Relaxed structures from a DFT study of interstitial Li at the inversion domain boundary of the type IDB* on (10-10) in GaN (P63mc)

They can include metastable forms and reference structures, such as a clean host or a free molecule. Learned potentials proposed many of the starting structures, and made any amorphous part.

A guest at one site (Ga144LiN144, charge +1), relaxed in r2SCAN:
289
Lattice="9.551 0 0 0 10.3685 0 0 0 33.1744" pbc="T T T"
Ga 3.191 10.326 0.848
Ga 9.544 10.326 0.848
N 0.001 3.19 0.872
N 3.183 3.19 0.872
N 6.367 3.197 0.856
Ga 3.186 5.145 0.859
Ga 9.549 5.145 0.859
Ga 6.367 5.152 0.855
N 0.001 8.375 0.87
N 3.183 8.375 0.87
N 6.367 8.381 0.873
Ga 6.367 10.331 0.868
N 1.592 0.596 1.768
N 4.771 0.601 1.799
N 7.964 0.601 1.799
Ga 1.592 2.55 1.776
Ga 4.783 2.552 1.757
Ga 7.952 2.552 1.757
N 1.592 5.771 1.789
N 4.777 5.791 1.784
N 7.958 5.791 1.784
Ga 1.592 7.72 1.766
Ga 4.776 7.743 1.779
Ga 7.959 7.743 1.779
Ga 1.592 10.272 3.55
N 1.592 3.174 3.641
N 4.812 3.213 3.601
N 7.923 3.213 3.601
Ga 1.592 5.146 3.623
Ga 4.789 5.172 3.615
Ga 7.945 5.172 3.615
N 1.592 8.348 3.622
N 4.77 8.382 3.633
N 7.965 8.382 3.633
Ga 4.769 10.334 3.632
Ga 7.966 10.334 3.632
Ga 6.367 2.545 4.543
Ga 3.26 2.617 4.491
Ga 9.475 2.617 4.491
N 3.187 5.77 4.547
N 9.548 5.77 4.547
Ga 3.188 7.72 4.537
Ga 6.367 7.743 4.542
Ga 9.547 7.72 4.537
N 0.029 0.613 4.57
N 3.155 0.613 4.57
N 6.367 0.597 4.556
N 6.367 5.794 4.554
Li 1.592 1.33 5.471
N 0.009 3.184 6.375
N 3.175 3.184 6.375
N 6.367 3.192 6.381
Ga 3.19 5.146 6.397
Ga 6.367 5.139 6.399
Ga 9.545 5.146 6.397
N 3.186 8.353 6.389
N 6.367 8.378 6.386
N 9.549 8.353 6.389
Ga 6.367 10.32 6.405
Ga 3.238 10.27 6.451
Ga 9.497 10.27 6.451
N 1.592 0.615 7.253
N 4.791 0.585 7.297
N 7.944 0.585 7.297
Ga 4.777 2.567 7.283
Ga 7.958 2.567 7.282
N 1.592 5.744 7.288
N 4.778 5.755 7.286
N 7.957 5.755 7.286
Ga 1.592 7.727 7.284
Ga 4.786 7.731 7.284
Ga 7.949 7.731 7.284
Ga 1.592 2.684 7.38
Ga 1.592 0.654 9.232
N 4.773 2.635 9.221
N 7.961 2.635 9.221
Ga 1.592 5.835 9.249
Ga 4.777 5.833 9.243
Ga 7.958 5.833 9.243
N 1.592 7.815 9.218
N 4.777 7.815 9.22
N 7.958 7.815 9.22
Ga 4.781 0.655 9.252
Ga 7.954 0.656 9.252
N 1.592 2.639 9.267
N 0.004 0.022 10.108
N 3.18 0.022 10.109
N 6.367 0.02 10.126
Ga 3.199 3.268 10.138
Ga 6.367 3.263 10.115
Ga 9.536 3.268 10.138
N 3.185 5.207 10.123
N 6.367 5.204 10.121
N 9.55 5.207 10.123
Ga 3.185 8.443 10.11
Ga 6.367 8.442 10.113
Ga 9.55 8.443 10.11
N 0 7.809 11.948
N 3.184 7.809 11.948
Ga 0.001 0.67 11.969
Ga 3.182 0.67 11.969
Ga 6.367 0.673 11.975
N 3.186 2.62 11.961
N 6.367 2.623 11.951
N 9.549 2.62 11.961
Ga -0.001 5.86 11.974
Ga 3.184 5.86 11.974
Ga 6.367 5.857 11.971
N 6.367 7.806 11.951
N 1.592 0.029 12.869
N 4.774 0.028 12.87
N 7.961 0.028 12.87
Ga 1.592 3.26 12.883
Ga 4.779 3.259 12.883
Ga 7.956 3.259 12.883
N 1.592 5.214 12.871
N 4.776 5.213 12.872
N 7.959 5.213 12.872
Ga 1.592 8.443 12.876
Ga 4.776 8.443 12.876
Ga 7.959 8.443 12.876
Ga 1.592 0.668 14.718
Ga 4.775 0.668 14.718
Ga 7.96 0.668 14.718
N 1.592 2.621 14.711
N 4.776 2.62 14.712
N 7.958 2.62 14.712
Ga 1.592 5.853 14.719
Ga 4.776 5.853 14.719
Ga 7.959 5.853 14.719
N 1.592 7.805 14.707
N 4.775 7.805 14.707
N 7.959 7.805 14.707
N 0 0.028 15.626
N 3.183 0.028 15.626
N 6.367 0.028 15.625
Ga 0 3.26 15.635
Ga 3.184 3.26 15.635
Ga 6.367 3.26 15.636
N 0 5.213 15.627
N 3.184 5.213 15.627
N 6.367 5.213 15.628
Ga 0 8.444 15.632
Ga 3.184 8.444 15.632
Ga 6.367 8.444 15.632
Ga 0 0.668 17.47
Ga 3.184 0.668 17.47
Ga 6.367 0.668 17.47
N 0 2.621 17.465
N 3.184 2.621 17.465
N 6.367 2.62 17.466
Ga 0 5.852 17.471
Ga 3.184 5.852 17.471
Ga 6.367 5.852 17.471
N 0 7.805 17.464
N 3.184 7.805 17.464
N 6.367 7.805 17.464
N 1.592 0.029 18.382
N 4.776 0.029 18.382
N 7.959 0.029 18.382
Ga 1.592 3.261 18.386
Ga 4.775 3.261 18.386
Ga 7.959 3.261 18.386
N 1.592 5.214 18.383
N 4.776 5.214 18.383
N 7.959 5.214 18.383
Ga 1.592 8.445 18.384
Ga 4.776 8.445 18.384
Ga 7.959 8.445 18.384
Ga 1.592 0.668 20.224
Ga 4.776 0.668 20.224
Ga 7.959 0.668 20.224
N 1.592 2.622 20.221
N 4.776 2.622 20.221
N 7.959 2.622 20.221
Ga 1.592 5.852 20.225
Ga 4.776 5.852 20.225
Ga 7.959 5.852 20.225
N 1.592 7.806 20.22
N 4.776 7.806 20.22
N 7.959 7.806 20.22
N 0 0.032 21.138
N 3.184 0.032 21.138
N 6.367 0.032 21.138
Ga 0 3.267 21.132
Ga 3.184 3.267 21.132
Ga 6.367 3.267 21.132
N 0 5.216 21.138
N 3.184 5.216 21.138
N 6.367 5.216 21.138
Ga 0 8.451 21.131
Ga 3.184 8.451 21.131
Ga 6.367 8.451 21.131
Ga 0 0.672 22.984
Ga 3.184 0.672 22.984
Ga 6.367 0.672 22.984
N 0 2.616 22.972
N 3.184 2.616 22.972
N 6.367 2.616 22.972
Ga 0 5.856 22.984
Ga 3.184 5.856 22.984
Ga 6.367 5.856 22.984
N 0 7.8 22.972
N 3.184 7.8 22.972
N 6.367 7.8 22.972
N 1.592 0.044 23.865
N 4.776 0.044 23.865
N 7.959 0.044 23.865
Ga 1.592 3.248 23.855
Ga 4.776 3.248 23.855
Ga 7.959 3.248 23.855
N 1.592 5.229 23.865
N 4.776 5.229 23.865
N 7.959 5.229 23.865
Ga 1.592 8.432 23.855
Ga 4.776 8.432 23.855
Ga 7.959 8.432 23.855
N 1.592 3.184 25.804
N 4.776 3.184 25.804
N 7.959 3.184 25.804
Ga 1.592 5.165 25.808
Ga 4.776 5.165 25.808
Ga 7.959 5.165 25.808
N 1.592 8.368 25.804
N 4.776 8.368 25.804
N 7.959 8.368 25.804
Ga 1.592 10.349 25.808
Ga 4.776 10.349 25.808
Ga 7.959 10.349 25.808
N 0 0.611 26.698
N 3.184 0.611 26.698
N 6.367 0.611 26.697
Ga 0 2.555 26.678
Ga 3.184 2.555 26.678
Ga 6.367 2.555 26.678
N 0 5.795 26.698
N 3.184 5.795 26.698
N 6.367 5.795 26.698
Ga 0 7.739 26.679
Ga 3.184 7.739 26.679
Ga 6.367 7.739 26.679
N 0.001 3.194 28.531
N 3.183 3.194 28.531
N 6.367 3.194 28.531
Ga 0 5.143 28.532
Ga 3.184 5.143 28.532
Ga 6.367 5.144 28.532
N 0 8.378 28.532
N 3.184 8.378 28.532
N 6.367 8.378 28.532
Ga 0 10.327 28.532
Ga 3.184 10.327 28.532
Ga 6.367 10.327 28.531
N 1.592 0.603 29.45
N 4.777 0.603 29.45
N 7.958 0.603 29.45
Ga 1.592 2.556 29.438
Ga 4.775 2.557 29.437
Ga 7.96 2.557 29.437
N 4.775 5.787 29.449
N 7.96 5.787 29.449
Ga 1.592 7.741 29.439
Ga 4.776 7.741 29.439
Ga 7.959 7.741 29.439
N 1.592 5.787 29.45
N 1.592 3.194 31.288
N 4.774 3.195 31.286
N 7.961 3.195 31.286
Ga 1.592 5.146 31.279
Ga 4.776 5.147 31.278
Ga 7.959 5.147 31.278
N 1.592 8.377 31.289
N 4.776 8.379 31.288
N 7.959 8.379 31.288
Ga 1.592 10.329 31.278
Ga 4.778 10.33 31.278
Ga 7.957 10.33 31.278
N 3.186 0.602 32.202
N 6.367 0.602 32.212
N 9.549 0.602 32.202
Ga 0.001 2.555 32.192
Ga 3.183 2.555 32.192
Ga 6.367 2.555 32.185
N 0 5.784 32.207
N 3.184 5.784 32.207
N 6.367 5.788 32.203
Ga -0.001 7.737 32.193
Ga 3.185 7.737 32.193
Ga 6.367 7.741 32.196

A guest at one site (Ga144LiN144, charge +1), relaxed in r2SCAN:
289
Lattice="9.551 0 0 0 10.3685 0 0 0 33.1744" pbc="T T T"
N 0 3.198 0.872
N 3.184 3.198 0.872
N 6.368 3.198 0.87
Ga 0.001 5.151 0.864
Ga 3.184 5.151 0.864
Ga 6.368 5.151 0.864
N 0.001 8.383 0.87
N 3.184 8.383 0.87
N 6.368 8.382 0.871
Ga 0 10.336 0.865
Ga 3.184 10.336 0.865
Ga 6.368 10.335 0.864
N 1.592 0.606 1.79
N 4.777 0.605 1.79
N 7.959 0.605 1.79
Ga 1.592 2.558 1.779
Ga 4.777 2.558 1.779
Ga 7.959 2.558 1.779
N 1.592 5.79 1.789
N 4.776 5.79 1.788
N 7.96 5.79 1.788
Ga 1.592 7.743 1.778
Ga 4.775 7.742 1.777
Ga 7.96 7.742 1.777
N 1.592 3.197 3.628
N 4.778 3.197 3.626
N 7.958 3.197 3.626
Ga 1.592 5.151 3.619
Ga 4.776 5.15 3.618
Ga 7.96 5.15 3.618
N 1.592 8.383 3.626
N 4.775 8.381 3.624
N 7.961 8.381 3.624
Ga 1.592 10.337 3.62
Ga 4.778 10.335 3.62
Ga 7.957 10.335 3.62
N 3.187 0.604 4.544
N 9.549 0.604 4.544
Ga 3.187 2.553 4.524
Ga 6.368 2.55 4.529
Ga 9.549 2.553 4.524
N 0.001 5.789 4.544
N 3.184 5.789 4.544
N 6.368 5.786 4.543
Ga 0.002 7.738 4.524
Ga 3.183 7.738 4.524
Ga 6.368 7.736 4.517
N 6.368 0.601 4.553
N 3.191 3.209 6.375
N 6.368 3.195 6.384
N 9.544 3.209 6.375
Ga 6.368 5.137 6.374
Ga 0 5.152 6.379
Ga 3.184 5.152 6.379
N 0 8.388 6.381
N 3.185 8.388 6.381
N 6.368 8.388 6.366
Ga 3.19 10.333 6.377
Ga 6.368 10.333 6.392
Ga 9.545 10.333 6.377
N 1.592 0.611 7.248
Ga 1.592 2.6 7.234
Ga 4.784 7.744 7.233
Ga 7.952 7.744 7.233
N 4.772 0.586 7.29
N 7.964 0.586 7.29
Ga 4.775 2.569 7.263
Ga 7.96 2.569 7.263
N 1.592 5.781 7.279
N 4.779 5.768 7.268
N 7.957 5.768 7.268
Ga 1.592 7.76 7.254
Ga 1.592 0.717 9.154
Ga 4.769 0.659 9.228
Ga 7.967 0.659 9.228
N 4.771 2.636 9.222
N 7.965 2.636 9.222
N 1.592 2.669 9.2
Ga 1.592 5.843 9.215
Ga 4.789 5.818 9.203
Ga 7.946 5.818 9.203
N 1.592 7.845 9.226
N 4.816 7.805 9.188
N 7.92 7.805 9.188
Ga 3.26 8.388 10.043
Ga 9.476 8.388 10.043
N 0.031 0.016 10.134
N 3.154 0.016 10.134
N 6.368 0.034 10.122
Ga 3.186 3.286 10.093
Ga 6.368 3.261 10.102
Ga 9.55 3.286 10.093
N 3.187 5.231 10.111
N 6.368 5.205 10.115
N 9.548 5.231 10.111
Ga 6.368 8.46 10.103
Li 1.592 9.628 11.049
N 3.187 2.665 11.95
N 9.549 2.665 11.95
N 0.016 7.842 11.939
N 3.168 7.842 11.938
N 6.368 7.827 11.945
Ga 3.241 0.745 11.998
Ga 6.368 0.696 11.964
Ga 9.495 0.745 11.998
N 6.368 2.642 11.953
Ga 3.186 5.874 11.956
Ga 6.368 5.875 11.953
Ga 9.55 5.874 11.956
N 1.592 0.025 12.839
N 4.789 0.048 12.882
N 7.947 0.048 12.882
Ga 1.592 3.292 12.877
Ga 4.785 3.293 12.879
Ga 7.951 3.293 12.879
N 1.592 5.246 12.873
N 4.776 5.243 12.868
N 7.959 5.243 12.868
Ga 4.776 8.461 12.874
Ga 7.96 8.461 12.874
Ga 1.592 8.381 12.978
Ga 1.592 0.68 14.713
Ga 4.783 0.688 14.731
Ga 7.953 0.688 14.731
N 1.592 2.632 14.7
N 4.778 2.639 14.706
N 7.958 2.639 14.706
Ga 1.592 5.841 14.739
Ga 4.777 5.869 14.719
Ga 7.959 5.869 14.719
N 4.773 7.823 14.705
N 7.963 7.823 14.705
N 1.592 7.797 14.768
N 0.003 0.041 15.622
N 3.182 0.041 15.622
N 6.368 0.041 15.635
Ga 3.187 3.267 15.638
Ga 6.368 3.277 15.639
Ga 9.549 3.267 15.638
N 3.19 5.22 15.632
N 6.368 5.23 15.626
N 9.546 5.22 15.632
Ga 6.368 8.456 15.637
Ga 3.199 8.458 15.659
Ga 9.537 8.458 15.659
Ga 0.002 0.678 17.478
Ga 3.182 0.678 17.478
Ga 6.368 0.679 17.482
N 0.001 2.629 17.465
N 3.184 2.629 17.465
N 6.368 2.632 17.465
Ga 3.186 5.859 17.481
Ga 6.368 5.862 17.477
Ga 9.549 5.859 17.481
N 3.188 7.813 17.477
N 6.368 7.816 17.465
N 9.548 7.813 17.477
N 1.592 0.036 18.383
N 4.774 0.038 18.384
N 7.961 0.038 18.384
Ga 1.592 3.269 18.392
Ga 4.776 3.269 18.393
Ga 7.959 3.269 18.393
N 1.592 5.222 18.384
N 4.777 5.222 18.386
N 7.958 5.222 18.386
Ga 1.592 8.453 18.398
Ga 4.779 8.454 18.399
Ga 7.956 8.454 18.399
Ga 1.592 0.674 20.233
Ga 4.775 0.675 20.234
Ga 7.96 0.675 20.234
N 1.592 2.628 20.221
N 4.776 2.628 20.222
N 7.96 2.628 20.222
Ga 1.592 5.858 20.234
Ga 4.777 5.858 20.235
Ga 7.959 5.858 20.235
N 1.592 7.812 20.225
N 4.777 7.812 20.226
N 7.958 7.812 20.226
N 0.001 0.036 21.141
N 3.184 0.036 21.141
N 6.368 0.037 21.14
Ga 0.001 3.271 21.14
Ga 3.184 3.271 21.14
Ga 6.368 3.271 21.14
N 0 5.221 21.141
N 3.184 5.221 21.141
N 6.368 5.22 21.142
Ga 0 8.456 21.142
Ga 3.184 8.456 21.142
Ga 6.368 8.456 21.144
Ga 0.001 0.675 22.994
Ga 3.184 0.675 22.994
Ga 6.368 0.675 22.994
N 0 2.619 22.974
N 3.184 2.619 22.974
N 6.368 2.619 22.974
Ga 0 5.859 22.994
Ga 3.184 5.859 22.994
Ga 6.368 5.859 22.995
N 0 7.803 22.975
N 3.184 7.803 22.975
N 6.368 7.803 22.977
N 1.592 0.046 23.868
N 4.776 0.046 23.868
N 7.96 0.046 23.868
Ga 1.592 3.249 23.864
Ga 4.776 3.249 23.864
Ga 7.96 3.249 23.864
N 1.592 5.23 23.868
N 4.776 5.23 23.869
N 7.96 5.23 23.869
Ga 1.592 8.433 23.865
Ga 4.776 8.433 23.866
Ga 7.96 8.433 23.866
N 1.592 3.184 25.807
N 4.776 3.184 25.807
N 7.96 3.184 25.807
Ga 1.592 5.165 25.817
Ga 4.776 5.165 25.817
Ga 7.96 5.165 25.817
N 1.592 8.369 25.807
N 4.776 8.369 25.808
N 7.96 8.369 25.808
Ga 1.592 10.35 25.817
Ga 4.776 10.35 25.817
Ga 7.96 10.35 25.817
N 0 0.612 26.701
N 3.184 0.612 26.701
N 6.368 0.612 26.701
Ga 0 2.556 26.688
Ga 3.184 2.556 26.688
Ga 6.368 2.556 26.688
N 0 5.797 26.701
N 3.184 5.797 26.701
N 6.368 5.797 26.701
Ga 0 7.741 26.688
Ga 3.184 7.741 26.688
Ga 6.368 7.741 26.688
N 0.001 3.196 28.534
N 3.184 3.196 28.534
N 6.368 3.196 28.534
Ga 0 5.145 28.541
Ga 3.184 5.145 28.541
Ga 6.368 5.145 28.541
N 0 8.38 28.534
N 3.184 8.38 28.534
N 6.368 8.38 28.534
Ga 0.001 10.33 28.541
Ga 3.184 10.33 28.541
Ga 6.368 10.33 28.541
Ga 1.592 2.56 29.448
Ga 4.776 2.56 29.448
Ga 7.96 2.56 29.448
Ga 1.592 7.744 29.448
Ga 4.776 7.744 29.448
Ga 7.96 7.744 29.448
N 1.592 0.606 29.453
N 4.776 0.606 29.452
N 7.96 0.606 29.452
N 1.592 5.79 29.452
N 4.776 5.79 29.452
N 7.96 5.79 29.452
N 1.592 3.198 31.29
N 4.776 3.198 31.29
N 7.96 3.198 31.29
Ga 1.592 5.15 31.287
Ga 4.776 5.15 31.287
Ga 7.96 5.15 31.287
N 1.592 8.382 31.29
N 4.776 8.382 31.29
N 7.96 8.382 31.29
Ga 1.592 10.335 31.288
Ga 4.776 10.335 31.287
Ga 7.96 10.335 31.287
N 0 0.606 32.208
N 3.184 0.606 32.208
N 6.368 0.606 32.207
Ga 0 2.559 32.202
Ga 3.184 2.559 32.202
Ga 6.368 2.559 32.201
N 0.001 5.791 32.207
N 3.184 5.791 32.207
N 6.368 5.79 32.207
Ga 0.001 7.743 32.201
Ga 3.184 7.743 32.201
Ga 6.368 7.743 32.201
